Relaxed structures: Pnma Ru4Si3(001) on Pm-3m ScAl3(100)

4 cells of Ru4Si3(001) on 5 of ScAl3(100), with [010] along [010]; the film is strained by +1.8% and −1.4% in the plane and −0.1% along its normal. The learned potential PET-MAD placed the film on the substrate, for up to three pairs of terminations. DFT then relaxed up to 6 Å on each side of the interface, with the rest of the substrate held and the rest of the film rigid, and the same atoms of each slab alone.

The interface (45 Al, 64 Ru, 15 Sc and 48 Si atoms), relaxed in r2SCAN+rVV10:
172
Lattice="4.0794 0 0 0 20.3972 0 0 0 40.96" pbc="T T F"
Al 2.038 0.002 6.527
Al 0.001 2.037 6.528
Al 2.038 4.082 6.527
Al 0.001 6.117 6.528
Al 2.038 8.161 6.527
Al 0.001 10.196 6.528
Al 2.038 12.24 6.527
Al 0.001 14.276 6.528
Al 2.038 16.32 6.527
Al 0.001 18.355 6.528
Sc 4.077 -0.001 8.628
Al 2.039 2.041 8.569
Sc 4.077 4.078 8.628
Al 2.039 6.12 8.569
Sc 4.077 8.158 8.628
Al 2.039 10.2 8.569
Sc 4.077 12.237 8.628
Al 2.039 14.279 8.569
Sc 4.077 16.317 8.628
Al 2.039 18.358 8.569
Al 2.04 0.001 10.658
Al 4.077 2.039 10.657
Al 2.04 4.08 10.658
Al 4.077 6.118 10.657
Al 2.04 8.159 10.658
Al 4.077 10.198 10.657
Al 2.04 12.239 10.658
Al 4.077 14.277 10.657
Al 2.04 16.318 10.658
Al 4.077 18.356 10.657
Sc 0 0.019 12.677
Al 2.04 2.042 12.718
Sc 0 4.062 12.7
Al 2.04 6.112 12.693
Sc 0 8.164 12.685
Al 2.04 10.212 12.728
Sc 0 12.253 12.741
Al 2.04 14.277 12.725
Sc 0 16.312 12.673
Al 2.04 18.367 12.69
Al 2.041 0.069 14.735
Al 0.001 6.097 14.748
Al 2.041 16.308 14.721
Al 0.001 18.384 14.727
Al 2.041 4.013 14.8
Al 2.041 8.171 14.773
Al 0.001 10.186 14.831
Al 0.001 2.021 14.853
Al 2.041 12.265 14.854
Al 0.001 14.324 14.875
Al 2.041 18.37 16.385
Al 2.041 6.087 16.493
Al 2.041 1.97 16.694
Al 2.041 10.136 16.657
Al 2.041 14.499 16.689
Sc 0.002 8.009 17.047
Sc 0.002 4.192 17.089
Sc 0.002 16.547 17.13
Sc 0.002 12.188 17.166
Sc 0.002 20.262 17.211
Si 2.043 18.619 18.808
Ru 2.043 0.812 18.927
Si 2.042 3.388 18.867
Ru 2.042 5.943 18.9
Si 2.042 8.408 18.931
Si 2.042 13.403 18.899
Ru 2.042 16.042 18.853
Ru 2.043 10.938 18.962
Ru 0.003 2.632 19.794
Ru 0.003 17.879 19.771
Ru 0.003 7.69 19.912
Ru 0.003 12.665 19.912
Si 0.003 5.272 20.105
Si 0.003 0.228 20.183
Si 0.003 10.313 20.226
Si 0.003 15.491 20.168
Ru 2.043 14.38 21.027
Ru 2.043 19.484 21.034
Ru 2.043 4.212 21.071
Ru 2.042 9.286 21.121
Ru 2.043 1.65 21.515
Ru 2.043 16.94 21.503
Ru 2.043 6.745 21.558
Ru 2.043 11.845 21.582
Si 0.003 2.791 22.23
Si 0.003 18.076 22.229
Si 0.003 7.849 22.355
Si 0.003 12.96 22.358
Ru 0.003 0.061 22.692
Ru 0.003 5.164 22.698
Ru 0.003 10.248 22.733
Ru 0.003 15.362 22.693
Ru 2.042 18.678 23.733
Si 2.043 0.828 23.767
Ru 2.043 3.377 23.753
Si 2.042 5.907 23.787
Ru 2.043 8.47 23.772
Si 2.042 11.021 23.798
Ru 2.043 13.597 23.753
Si 2.043 16.133 23.761
Ru 0.003 1.747 25.012
Si 0.003 4.236 24.96
Ru 0.003 6.846 25.012
Si 0.003 9.335 24.96
Ru 0.003 11.945 25.012
Si 0.003 14.434 24.96
Ru 0.003 17.045 25.012
Si 0.003 19.534 24.96
Si 2.042 2.604 26.105
Ru 2.043 5.094 26.054
Si 2.042 7.703 26.105
Ru 2.043 10.193 26.054
Si 2.042 12.803 26.105
Ru 2.043 15.293 26.054
Si 2.042 17.902 26.105
Ru 2.043 20.392 26.054
Si 0.002 0.916 27.309
Ru 0.002 3.46 27.34
Si 0.002 6.016 27.309
Ru 0.002 8.559 27.34
Si 0.002 11.115 27.309
Ru 0.002 13.659 27.34
Si 0.002 16.214 27.309
Ru 0.002 18.758 27.34
Ru 2.042 1.686 28.356
Ru 2.042 6.786 28.356
Ru 2.042 11.885 28.356
Ru 2.042 16.984 28.356
Si 2.04 4.096 28.735
Si 2.04 9.195 28.735
Si 2.04 14.294 28.735
Si 2.04 19.393 28.735
Ru 0.002 0.091 29.558
Ru 0.002 5.19 29.558
Ru 0.002 10.29 29.558
Ru 0.002 15.389 29.558
Ru 0 2.637 30.029
Ru 0 7.736 30.029
Ru 0 12.836 30.029
Ru 0 17.935 30.029
Si 2.039 1.587 30.958
Si 2.039 6.686 30.958
Si 2.039 11.786 30.958
Si 2.039 16.885 30.958
Ru 2.041 4.238 31.215
Ru 2.041 9.338 31.215
Ru 2.041 14.437 31.215
Ru 2.041 19.536 31.215
Ru 4.078 0.879 32.17
Ru 4.078 5.978 32.17
Ru 4.078 11.078 32.17
Ru 4.078 16.177 32.17
Si 0.001 3.465 32.271
Si 0.001 8.565 32.271
Si 0.001 13.664 32.271
Si 0.001 18.763 32.271
Ru 2.041 2.498 33.431
Ru 2.041 7.597 33.431
Ru 2.041 12.696 33.431
Ru 2.041 17.796 33.431
Si 2.041 0.054 33.528
Si 2.041 5.154 33.528
Si 2.041 10.253 33.528
Si 2.041 15.352 33.528
Si 0.002 1.685 34.498
Ru 0 4.311 34.482
Si 0.002 6.784 34.498
Ru 0 9.41 34.482
Si 0.002 11.884 34.498
Ru 0 14.51 34.482
Si 0.002 16.983 34.498
Ru 0 19.609 34.482

The strained slab of Pnma Ru4Si3(001) alone (64 Ru and 48 Si atoms), relaxed in r2SCAN+rVV10:
112
Lattice="4.0794 0 0 0 20.3972 0 0 0 28.8" pbc="T T F"
Si 2.044 3.367 6.559
Si 2.044 8.466 6.559
Si 2.044 13.566 6.559
Si 2.044 18.665 6.559
Ru 2.044 0.795 6.677
Ru 2.044 5.894 6.677
Ru 2.044 10.994 6.677
Ru 2.044 16.093 6.677
Ru 0.004 2.668 7.481
Ru 0.005 7.767 7.48
Ru 0.005 12.866 7.48
Ru 0.005 17.966 7.48
Si 0.004 0.273 7.903
Si 0.005 5.372 7.903
Si 0.005 10.471 7.903
Si 0.005 15.57 7.903
Ru 2.044 4.22 8.8
Ru 2.044 9.319 8.8
Ru 2.044 14.418 8.8
Ru 2.044 19.517 8.8
Ru 2.044 1.676 9.228
Ru 2.044 6.775 9.228
Ru 2.044 11.874 9.228
Ru 2.044 16.974 9.228
Si 0.004 2.832 9.923
Si 0.004 7.932 9.923
Si 0.004 13.031 9.923
Si 0.004 18.13 9.923
Ru 0.004 0.107 10.404
Ru 0.004 5.206 10.404
Ru 0.004 10.305 10.404
Ru 0.004 15.405 10.404
Si 2.044 0.863 11.489
Ru 2.044 3.408 11.465
Si 2.044 5.962 11.489
Ru 2.044 8.507 11.465
Si 2.044 11.062 11.489
Ru 2.044 13.607 11.465
Si 2.044 16.161 11.489
Ru 2.044 18.706 11.465
Ru 0.004 1.763 12.722
Si 0.004 4.252 12.67
Ru 0.004 6.862 12.722
Si 0.004 9.351 12.67
Ru 0.004 11.962 12.722
Si 0.004 14.451 12.67
Ru 0.004 17.061 12.722
Si 0.004 19.55 12.67
Ru 2.044 0.011 13.765
Si 2.043 2.62 13.816
Ru 2.044 5.11 13.765
Si 2.043 7.72 13.816
Ru 2.044 10.21 13.765
Si 2.043 12.819 13.816
Ru 2.044 15.309 13.765
Si 2.043 17.918 13.816
Si 0.003 0.933 15.019
Si 0.003 6.032 15.019
Si 0.003 11.131 15.019
Si 0.003 16.231 15.019
Ru 0.003 3.476 15.051
Ru 0.003 8.576 15.051
Ru 0.003 13.675 15.051
Ru 0.003 18.774 15.051
Ru 2.043 1.703 16.066
Ru 2.043 6.802 16.066
Ru 2.043 11.901 16.066
Ru 2.043 17.001 16.066
Si 2.041 4.112 16.445
Si 2.041 9.211 16.445
Si 2.041 14.31 16.445
Si 2.041 19.41 16.445
Ru 0.003 0.107 17.268
Ru 0.003 5.207 17.268
Ru 0.003 10.306 17.268
Ru 0.003 15.405 17.268
Ru 0.001 2.653 17.739
Ru 0.001 7.753 17.739
Ru 0.001 12.852 17.739
Ru 0.001 17.951 17.739
Si 2.04 1.603 18.668
Si 2.04 6.702 18.668
Si 2.04 11.802 18.668
Si 2.04 16.901 18.668
Ru 2.042 4.255 18.925
Ru 2.042 9.354 18.925
Ru 2.042 14.453 18.925
Ru 2.042 19.552 18.925
Ru 4.079 0.895 19.88
Ru 4.079 5.995 19.88
Ru 4.079 11.094 19.88
Ru 4.079 16.193 19.88
Si 0.002 3.482 19.981
Si 0.002 8.581 19.981
Si 0.002 13.68 19.981
Si 0.002 18.78 19.981
Ru 2.042 2.514 21.142
Ru 2.042 7.613 21.142
Ru 2.042 12.713 21.142
Ru 2.042 17.812 21.142
Si 2.042 0.071 21.238
Si 2.042 5.17 21.238
Si 2.042 10.269 21.238
Si 2.042 15.368 21.238
Si 0.003 1.701 22.208
Ru 0.001 4.327 22.192
Si 0.003 6.801 22.208
Ru 0.001 9.427 22.192
Si 0.003 11.9 22.208
Ru 0.001 14.526 22.192
Si 0.003 16.999 22.208
Ru 0.001 19.625 22.192

The interface (45 Al, 64 Ru, 15 Sc and 48 Si atoms), relaxed in r2SCAN+rVV10:
172
Lattice="4.0794 0 0 0 20.3972 0 0 0 43.2" pbc="T T F"
Al 2.038 0.002 7.613
Al 0.001 2.037 7.614
Al 2.038 4.082 7.613
Al 0.001 6.117 7.614
Al 2.038 8.161 7.613
Al 0.001 10.196 7.614
Al 2.038 12.24 7.613
Al 0.001 14.276 7.614
Al 2.038 16.32 7.613
Al 0.001 18.355 7.614
Sc 4.077 -0.001 9.714
Al 2.039 2.041 9.655
Sc 4.077 4.078 9.714
Al 2.039 6.12 9.655
Sc 4.077 8.158 9.714
Al 2.039 10.2 9.655
Sc 4.077 12.237 9.714
Al 2.039 14.279 9.655
Sc 4.077 16.317 9.714
Al 2.039 18.358 9.655
Al 2.04 0.001 11.743
Al 4.077 2.039 11.743
Al 2.04 4.08 11.743
Al 4.077 6.118 11.743
Al 2.04 8.159 11.743
Al 4.077 10.198 11.743
Al 2.04 12.239 11.743
Al 4.077 14.277 11.743
Al 2.04 16.318 11.743
Al 4.077 18.356 11.743
Sc 0 0.008 13.8
Al 2.039 2.037 13.803
Sc 0 4.072 13.758
Al 2.039 6.123 13.778
Sc 0 8.178 13.787
Al 2.039 10.214 13.821
Sc 4.079 12.249 13.817
Al 2.039 14.281 13.784
Sc 4.079 16.324 13.763
Al 2.039 18.372 13.786
Al 2.04 4.048 15.843
Al 0 6.101 15.819
Al 2.039 16.354 15.781
Al 2.04 0.02 15.865
Al 0 2.059 15.896
Al 2.04 8.207 15.878
Al 2.039 12.242 15.918
Al 4.079 14.307 15.897
Al 4.079 18.374 15.861
Al 0 10.205 15.956
Al 2.04 6.086 17.543
Al 2.039 14.466 17.644
Al 2.04 2.054 17.697
Al 2.04 18.275 17.68
Al 2.04 10.242 17.784
Sc 0 4.173 18.148
Sc 0 16.393 18.054
Sc 0 20.359 18.133
Sc 0 7.961 18.177
Sc 0 12.362 18.28
Ru 2.04 16.434 19.833
Ru 2.04 6.281 19.932
Si 2.04 19.216 19.949
Ru 2.04 1.286 20.013
Si 2.04 8.847 20.006
Ru 2.04 11.391 20.006
Si 2.04 13.903 20.027
Si 2.04 3.796 20.053
Si 0 5.488 20.943
Si 0 15.636 20.932
Ru 0.001 18.331 20.857
Si 0 0.412 20.971
Si 0 10.527 20.966
Ru 0.001 3.064 21.116
Ru 0.001 8.08 21.063
Ru 0.001 13.154 21.119
Si 2.04 17.38 22.169
Si 2.041 2.086 22.287
Ru 2.04 4.675 22.317
Si 2.041 7.157 22.269
Ru 2.041 9.704 22.294
Si 2.041 12.235 22.301
Ru 2.04 14.844 22.251
Ru 2.04 19.906 22.268
Ru 0.001 16.62 23.203
Ru 0.001 1.251 23.295
Ru 0.001 6.377 23.312
Ru 0.001 11.419 23.321
Si 0 3.924 23.541
Si 0 8.998 23.573
Si 0.001 14.186 23.576
Si 0 19.208 23.551
Ru 2.04 2.908 24.495
Ru 2.039 8 24.501
Ru 2.039 13.109 24.483
Ru 2.04 18.195 24.469
Ru 2.042 0.352 24.945
Ru 2.042 5.451 24.945
Ru 2.042 10.55 24.945
Ru 2.042 15.65 24.945
Si 0.003 1.449 25.764
Si 0.003 6.548 25.764
Si 0.003 11.648 25.764
Si 0.003 16.747 25.764
Ru 0 3.857 26.148
Ru 0 8.956 26.148
Ru 0 14.056 26.148
Ru 0 19.155 26.148
Ru 2.041 2.079 27.162
Si 2.039 4.622 27.197
Ru 2.041 7.178 27.162
Si 2.039 9.721 27.197
Ru 2.041 12.277 27.162
Si 2.039 14.82 27.197
Ru 2.041 17.377 27.162
Si 2.039 19.92 27.197
Ru 4.079 0.444 28.45
Si 0 2.933 28.398
Ru 4.079 5.543 28.45
Si 0 8.032 28.398
Ru 4.079 10.642 28.45
Si 0 13.131 28.398
Ru 4.079 15.742 28.45
Si 0 18.231 28.398
Si 2.039 1.301 29.544
Ru 2.039 3.791 29.492
Si 2.039 6.4 29.544
Ru 2.039 8.89 29.492
Si 2.039 11.5 29.544
Ru 2.039 13.99 29.492
Si 2.039 16.599 29.544
Ru 2.039 19.089 29.492
Si 4.078 4.713 30.747
Si 4.078 9.812 30.747
Si 4.078 14.911 30.747
Si 4.078 20.011 30.747
Ru 4.078 2.157 30.779
Ru 4.078 7.256 30.779
Ru 4.078 12.356 30.779
Ru 4.078 17.455 30.779
Ru 2.039 0.368 31.8
Ru 2.039 5.467 31.8
Ru 2.039 10.566 31.8
Ru 2.039 15.665 31.8
Si 2.04 2.744 32.27
Si 2.04 7.843 32.27
Si 2.04 12.942 32.27
Si 2.04 18.042 32.27
Ru 0.001 3.905 32.988
Ru 0.001 9.005 32.988
Ru 0.001 14.104 32.988
Ru 0.001 19.203 32.988
Ru 4.078 1.363 33.407
Ru 4.078 6.462 33.407
Ru 4.078 11.561 33.407
Ru 4.078 16.661 33.407
Si 2.04 0.203 34.298
Si 2.04 5.302 34.298
Si 2.04 10.401 34.298
Si 2.04 15.501 34.298
Ru 2.039 2.903 34.728
Ru 2.039 8.002 34.728
Ru 2.039 13.102 34.728
Ru 2.039 18.201 34.728
Si 4.078 2.213 35.637
Ru 4.079 4.823 35.56
Si 4.078 7.313 35.637
Ru 4.079 9.922 35.56
Si 4.078 12.412 35.637
Ru 4.079 15.022 35.56
Si 4.078 17.511 35.637
Ru 4.079 20.121 35.56

The strained slab of Pnma Ru4Si3(001) alone (64 Ru and 48 Si atoms), relaxed in r2SCAN+rVV10:
112
Lattice="4.0794 0 0 0 20.3972 0 0 0 28.8" pbc="T T F"
Ru 2.04 1.256 6.592
Si 2.04 3.836 6.564
Ru 2.04 6.355 6.592
Si 2.04 8.936 6.564
Ru 2.04 11.455 6.592
Si 2.04 14.035 6.564
Ru 2.04 16.554 6.592
Si 2.04 19.134 6.564
Si 0 0.412 7.554
Ru 0.001 3.027 7.567
Si 0 5.511 7.554
Ru 0.001 8.127 7.567
Si 0 10.611 7.554
Ru 0.001 13.226 7.567
Si 0 15.71 7.554
Ru 0.001 18.325 7.567
Si 2.04 2.068 8.826
Si 2.04 7.167 8.826
Si 2.04 12.267 8.826
Si 2.04 17.366 8.826
Ru 2.04 4.642 8.869
Ru 2.04 9.741 8.869
Ru 2.04 14.841 8.869
Ru 2.04 19.94 8.869
Ru 0.001 1.32 9.85
Ru 0.001 6.419 9.85
Ru 0.001 11.519 9.85
Ru 0.001 16.618 9.85
Si 0 3.958 10.12
Si 0 9.057 10.12
Si 0 14.156 10.12
Si 0 19.256 10.12
Ru 2.04 2.918 11.066
Ru 2.04 8.017 11.066
Ru 2.04 13.117 11.066
Ru 2.04 18.216 11.066
Ru 2.042 0.372 11.525
Ru 2.042 5.472 11.525
Ru 2.042 10.571 11.525
Ru 2.042 15.67 11.525
Si 0.002 1.47 12.343
Si 0.002 6.569 12.343
Si 0.002 11.668 12.343
Si 0.002 16.768 12.343
Ru 4.079 3.877 12.728
Ru 4.079 8.977 12.728
Ru 4.079 14.076 12.728
Ru 4.079 19.175 12.728
Ru 2.04 2.099 13.741
Ru 2.04 7.198 13.741
Ru 2.04 12.298 13.741
Ru 2.04 17.397 13.741
Si 2.039 4.642 13.777
Si 2.039 9.742 13.777
Si 2.039 14.841 13.777
Si 2.039 19.94 13.777
Ru 4.079 0.464 15.029
Si 0 2.953 14.977
Ru 4.079 5.563 15.029
Si 0 8.053 14.977
Ru 4.079 10.663 15.029
Si 0 13.152 14.977
Ru 4.079 15.762 15.029
Si 0 18.251 14.977
Si 2.038 1.321 16.123
Ru 2.039 3.812 16.072
Si 2.038 6.421 16.123
Ru 2.039 8.911 16.072
Si 2.038 11.52 16.123
Ru 2.039 14.01 16.072
Si 2.038 16.619 16.123
Ru 2.039 19.109 16.072
Si 4.077 4.733 17.327
Si 4.077 9.832 17.327
Si 4.077 14.932 17.327
Si 4.077 20.031 17.327
Ru 4.077 2.178 17.358
Ru 4.077 7.277 17.358
Ru 4.077 12.376 17.358
Ru 4.077 17.475 17.358
Ru 2.038 0.388 18.38
Ru 2.038 5.487 18.38
Ru 2.038 10.587 18.38
Ru 2.038 15.686 18.38
Si 2.04 2.764 18.849
Si 2.04 7.864 18.849
Si 2.04 12.963 18.849
Si 2.04 18.062 18.849
Ru 0 3.926 19.567
Ru 0 9.025 19.567
Ru 0 14.124 19.567
Ru 0 19.224 19.567
Ru 4.077 1.383 19.986
Ru 4.077 6.483 19.986
Ru 4.077 11.582 19.986
Ru 4.077 16.681 19.986
Si 2.04 0.223 20.877
Si 2.04 5.323 20.877
Si 2.04 10.422 20.877
Si 2.04 15.521 20.877
Ru 2.039 2.924 21.307
Ru 2.039 8.023 21.307
Ru 2.039 13.122 21.307
Ru 2.039 18.222 21.307
Ru 4.078 4.844 22.14
Ru 4.078 9.943 22.14
Ru 4.078 15.042 22.14
Ru 4.078 20.142 22.14
Si 4.078 2.234 22.217
Si 4.078 7.333 22.217
Si 4.078 12.432 22.217
Si 4.078 17.532 22.217

The interface (45 Al, 64 Ru, 15 Sc and 48 Si atoms), relaxed in r2SCAN+rVV10:
172
Lattice="4.0794 0 0 0 20.3972 0 0 0 40.96" pbc="T T F"
Al 2.038 0.002 6.616
Al 0.001 2.037 6.617
Al 2.038 4.082 6.616
Al 0.001 6.117 6.617
Al 2.038 8.161 6.616
Al 0.001 10.196 6.617
Al 2.038 12.24 6.616
Al 0.001 14.276 6.617
Al 2.038 16.32 6.616
Al 0.001 18.355 6.617
Sc 4.077 -0.001 8.717
Al 2.039 2.041 8.658
Sc 4.077 4.078 8.717
Al 2.039 6.12 8.658
Sc 4.077 8.158 8.717
Al 2.039 10.2 8.658
Sc 4.077 12.237 8.717
Al 2.039 14.279 8.658
Sc 4.077 16.317 8.717
Al 2.039 18.358 8.658
Al 2.04 0.001 10.746
Al 4.077 2.039 10.746
Al 2.04 4.08 10.746
Al 4.077 6.118 10.746
Al 2.04 8.159 10.746
Al 4.077 10.198 10.746
Al 2.04 12.239 10.746
Al 4.077 14.277 10.746
Al 2.04 16.318 10.746
Al 4.077 18.356 10.746
Sc 4.079 0.015 12.816
Al 2.039 2.038 12.8
Sc 4.079 4.063 12.762
Al 2.039 6.115 12.776
Sc 4.079 8.165 12.782
Al 2.039 10.2 12.824
Sc 4.079 12.226 12.814
Al 2.039 14.266 12.802
Sc 4.079 16.312 12.762
Al 2.039 18.361 12.795
Al 2.039 4.034 14.82
Al 4.079 6.102 14.81
Al 2.039 8.195 14.835
Al 2.039 0.043 14.9
Al 4.079 2.064 14.949
Al 4.079 10.176 14.948
Al 2.039 12.196 14.912
Al 4.079 14.289 14.873
Al 2.039 16.313 14.851
Al 4.079 18.334 14.856
Al 2.039 6.088 16.489
Al 2.04 14.293 16.628
Al 2.04 18.338 16.616
Al 2.04 2.176 16.775
Al 2.039 10.083 16.802
Sc 0 4.244 17.201
Sc 0 7.973 17.168
Sc 0 12.291 17.176
Sc 0 16.348 17.162
Sc 0 20.29 17.169
Ru 2.04 3.662 18.93
Si 2.04 6.262 18.939
Si 2.04 1.015 18.969
Ru 2.04 8.796 19.025
Si 2.04 11.387 19.007
Ru 2.04 13.902 19.013
Ru 2.04 18.86 18.971
Si 2.04 16.391 19.087
Si 0 2.787 19.949
Ru 0 5.435 20.039
Si 0 7.958 20.043
Si 0 13.071 20.002
Si 0 18.092 20
Ru 0 0.246 20.087
Ru 0 10.603 20.076
Ru 0 15.636 20.165
Ru 2.04 1.96 21.186
Si 2.04 4.484 21.246
Ru 2.04 7.063 21.268
Si 2.04 9.606 21.274
Ru 2.04 12.22 21.304
Si 2.04 14.687 21.321
Ru 2.04 17.3 21.327
Si 2.04 19.769 21.281
Si 0 1.107 22.406
Ru 0 3.647 22.372
Si 0 6.185 22.406
Ru 0 8.776 22.399
Si 0 11.298 22.406
Si 0 16.403 22.446
Ru 0 13.88 22.457
Ru 0 18.98 22.452
Ru 2.04 0.331 23.497
Ru 2.04 5.381 23.499
Ru 2.04 10.493 23.513
Ru 2.04 15.599 23.543
Si 2.039 2.965 23.792
Si 2.039 8.053 23.775
Si 2.039 13.157 23.794
Si 2.039 18.297 23.809
Ru 4.078 1.938 24.652
Ru 4.078 7.038 24.652
Ru 4.078 12.137 24.652
Ru 4.078 17.236 24.652
Ru 0.002 4.488 25.144
Ru 0.002 9.587 25.144
Ru 0.002 14.687 25.144
Ru 0.002 19.786 25.144
Si 2.042 0.486 25.963
Si 2.042 5.585 25.963
Si 2.042 10.685 25.963
Si 2.042 15.784 25.963
Ru 2.039 2.894 26.347
Ru 2.039 7.993 26.347
Ru 2.039 13.092 26.347
Ru 2.039 18.192 26.347
Ru 0.001 1.115 27.361
Si 4.079 3.659 27.396
Ru 0.001 6.215 27.361
Si 4.079 8.758 27.396
Ru 0.001 11.314 27.361
Si 4.079 13.857 27.396
Ru 0.001 16.413 27.361
Si 4.079 18.956 27.396
Si 2.04 1.97 28.597
Ru 2.039 4.58 28.649
Si 2.04 7.069 28.597
Ru 2.039 9.679 28.649
Si 2.04 12.168 28.597
Ru 2.039 14.778 28.649
Si 2.04 17.267 28.597
Ru 2.039 19.878 28.649
Si 4.078 0.338 29.743
Ru 4.079 2.828 29.691
Si 4.078 5.437 29.743
Ru 4.079 7.927 29.691
Si 4.078 10.536 29.743
Ru 4.079 13.027 29.691
Si 4.078 15.636 29.743
Ru 4.079 18.126 29.691
Si 2.038 3.763 30.94
Si 2.038 8.863 30.94
Si 2.038 13.962 30.94
Si 2.038 19.061 30.94
Ru 2.038 1.213 31.02
Ru 2.038 6.312 31.02
Ru 2.038 11.411 31.02
Ru 2.038 16.511 31.02
Ru 4.077 4.551 31.963
Ru 4.077 9.65 31.963
Ru 4.077 14.75 31.963
Ru 4.077 19.849 31.963
Si 4.077 2.01 32.141
Si 4.077 7.109 32.141
Si 4.077 12.209 32.141
Si 4.077 17.308 32.141
Ru 2.037 3.05 33.236
Ru 2.037 8.149 33.236
Ru 2.037 13.249 33.236
Ru 2.037 18.348 33.236
Ru 2.04 0.417 33.671
Ru 2.04 5.516 33.671
Ru 2.04 10.615 33.671
Ru 2.04 15.715 33.671
Ru 4.079 1.492 34.4
Si 4.074 3.957 34.371
Ru 4.079 6.591 34.4
Si 4.074 9.056 34.371
Ru 4.079 11.69 34.4
Si 4.074 14.155 34.371
Ru 4.079 16.79 34.4
Si 4.074 19.255 34.371

The strained slab of Pnma Ru4Si3(001) alone (64 Ru and 48 Si atoms), relaxed in r2SCAN+rVV10:
112
Lattice="4.0794 0 0 0 20.3972 0 0 0 28.8" pbc="T T F"
Si 2.042 1.134 6.706
Si 2.042 6.233 6.706
Si 2.042 11.333 6.706
Si 2.042 16.432 6.706
Ru 2.042 3.656 6.753
Ru 2.042 8.755 6.753
Ru 2.042 13.855 6.753
Ru 2.042 18.954 6.753
Ru 0.002 0.317 7.746
Si 0.002 2.835 7.719
Ru 0.002 5.416 7.746
Si 0.002 7.935 7.719
Ru 0.002 10.515 7.746
Si 0.002 13.034 7.719
Ru 0.002 15.615 7.746
Si 0.002 18.133 7.719
Ru 2.042 1.927 9.007
Si 2.042 4.438 8.969
Ru 2.042 7.026 9.007
Si 2.042 9.537 8.969
Ru 2.042 12.126 9.007
Si 2.042 14.636 8.969
Ru 2.042 17.225 9.007
Si 2.042 19.735 8.969
Si 0.002 1.061 10.091
Ru 0.002 3.65 10.089
Si 0.002 6.161 10.091
Ru 0.002 8.749 10.089
Si 0.002 11.26 10.091
Ru 0.002 13.849 10.089
Si 0.002 16.359 10.091
Ru 0.002 18.948 10.089
Ru 2.042 0.235 11.218
Ru 2.042 5.335 11.218
Ru 2.042 10.434 11.218
Ru 2.042 15.533 11.218
Si 2.041 2.916 11.473
Si 2.041 8.016 11.473
Si 2.041 13.115 11.473
Si 2.041 18.214 11.473
Ru 0.001 1.909 12.338
Ru 0.001 7.008 12.338
Ru 0.001 12.108 12.338
Ru 0.001 17.207 12.338
Ru 0.004 4.459 12.83
Ru 0.004 9.558 12.83
Ru 0.004 14.658 12.83
Ru 0.004 19.757 12.83
Si 2.044 0.457 13.649
Si 2.044 5.556 13.649
Si 2.044 10.656 13.649
Si 2.044 15.755 13.649
Ru 2.042 2.865 14.033
Ru 2.042 7.964 14.033
Ru 2.042 13.063 14.033
Ru 2.042 18.163 14.033
Ru 0.003 1.086 15.046
Ru 0.003 6.186 15.046
Ru 0.003 11.285 15.046
Ru 0.003 16.384 15.046
Si 0.002 3.63 15.082
Si 0.002 8.729 15.082
Si 0.002 13.828 15.082
Si 0.002 18.927 15.082
Si 2.042 1.94 16.283
Ru 2.041 4.551 16.335
Si 2.042 7.04 16.283
Ru 2.041 9.65 16.335
Si 2.042 12.139 16.283
Ru 2.041 14.749 16.335
Si 2.042 17.238 16.283
Ru 2.041 19.849 16.335
Si 0.001 0.309 17.428
Ru 0.002 2.799 17.377
Si 0.001 5.408 17.428
Ru 0.002 7.898 17.377
Si 0.001 10.507 17.428
Ru 0.002 12.997 17.377
Si 0.001 15.607 17.428
Ru 0.002 18.097 17.377
Si 2.04 3.734 18.626
Si 2.04 8.834 18.626
Si 2.04 13.933 18.626
Si 2.04 19.032 18.626
Ru 2.04 1.184 18.706
Ru 2.04 6.283 18.706
Ru 2.04 11.382 18.706
Ru 2.04 16.482 18.706
Ru 0 4.522 19.649
Ru 0 9.621 19.649
Ru 0 14.72 19.649
Ru 0 19.82 19.649
Si 0 1.981 19.827
Si 0 7.08 19.827
Si 0 12.18 19.827
Si 0 17.279 19.827
Ru 2.039 3.021 20.921
Ru 2.039 8.12 20.921
Ru 2.039 13.22 20.921
Ru 2.039 18.319 20.921
Ru 2.042 0.388 21.357
Ru 2.042 5.487 21.357
Ru 2.042 10.586 21.357
Ru 2.042 15.686 21.357
Ru 0.001 1.463 22.086
Si 4.077 3.928 22.057
Ru 0.001 6.562 22.086
Si 4.077 9.027 22.057
Ru 0.001 11.661 22.086
Si 4.077 14.126 22.057
Ru 0.001 16.761 22.086
Si 4.077 19.226 22.057
